Relaxed crystal structures

Ag2PtBr4 (Cmce), relaxed in r2SCAN+rVV10:
{"group": "Cmce", "cell": {"a": 10.492, "b": 8.354, "c": 8.351}, "sites": [["Ag", "8e", 0.25, 0.2254, 0.25], ["Pt", "4a", 0, 0, 0], ["Br", "8d", 0.233, 0, 0], ["Br", "8f", 0, 0.1926, 0.7796]]}

PtBr2 (R-3), relaxed in r2SCAN+rVV10:
{"group": "R-3", "cell": {"a": 13.607, "c": 9.084}, "sites": [["Pt", "18f", 0.1692, 0.1024, 0.1599], ["Br", "18f", 0.2686, 0.0364, -0.0019], ["Br", "18f", 0.067, 0.1692, 0.3151]]}

PtBr2 (I41/a), relaxed in r2SCAN+rVV10:
{"group": "I4_1/a", "origin": 1, "cell": {"a": 9.544, "c": 8.147}, "sites": [["Pt", "8c", 0, 0.25, 0.125], ["Br", "16f", 0.0702, 0.1815, 0.8491]]}

PtBr4 (C2/c), relaxed in r2SCAN+rVV10:
{"group": "C2/c", "cell": {"a": 11.907, "b": 7.355, "c": 6.364, "beta": 88.33}, "sites": [["Pt", "4e", 0, 0.1229, 0.25], ["Br", "8f", 0.1178, 0.1216, 0.9213], ["Br", "8f", 0.1221, 0.3557, 0.3916]]}

PtBr4 (I41/a), relaxed in r2SCAN+rVV10:
{"group": "I4_1/a", "origin": 1, "cell": {"a": 6.282, "c": 28.801}, "sites": [["Pt", "8e", 0, 0, 0.1569], ["Br", "16f", 0.2236, 0.6756, 0.1562], ["Br", "16f", 0.2319, 0.151, 0.2166]]}

PtBr4 (Fdd2), relaxed in r2SCAN+rVV10:
{"group": "Fdd2", "cell": {"a": 12.024, "b": 11.466, "c": 7.584}, "sites": [["Pt", "8a", 0, 0, 0], ["Br", "16b", 0.1615, 0.1411, -0.0159], ["Br", "16b", 0.0908, 0.8815, 0.2202]]}

PtBr4 (P21/c), relaxed in r2SCAN+rVV10:
{"group": "P2_1/n", "cell": {"a": 6.174, "b": 6.335, "c": 14.47, "beta": 95.1}, "sites": [["Pt", "4e", 0.0186, 0.2515, 0.0629], ["Br", "4e", 0.2451, 0.9301, 0.0599], ["Br", "4e", 0.7922, 0.575, 0.0649], ["Br", "4e", 0.2873, 0.4088, 0.1771], ["Br", "4e", 0.8244, 0.0998, 0.1871]]}

PtBr4 (P2/c), relaxed in r2SCAN+rVV10:
{"group": "P2/c", "cell": {"a": 6.198, "b": 7.338, "c": 6.339, "beta": 107.53}, "sites": [["Pt", "2e", 0, 0.1232, 0.25], ["Br", "4g", 0.2342, 0.123, -0.0062], ["Br", "4g", 0.2508, 0.3563, 0.4715]]}
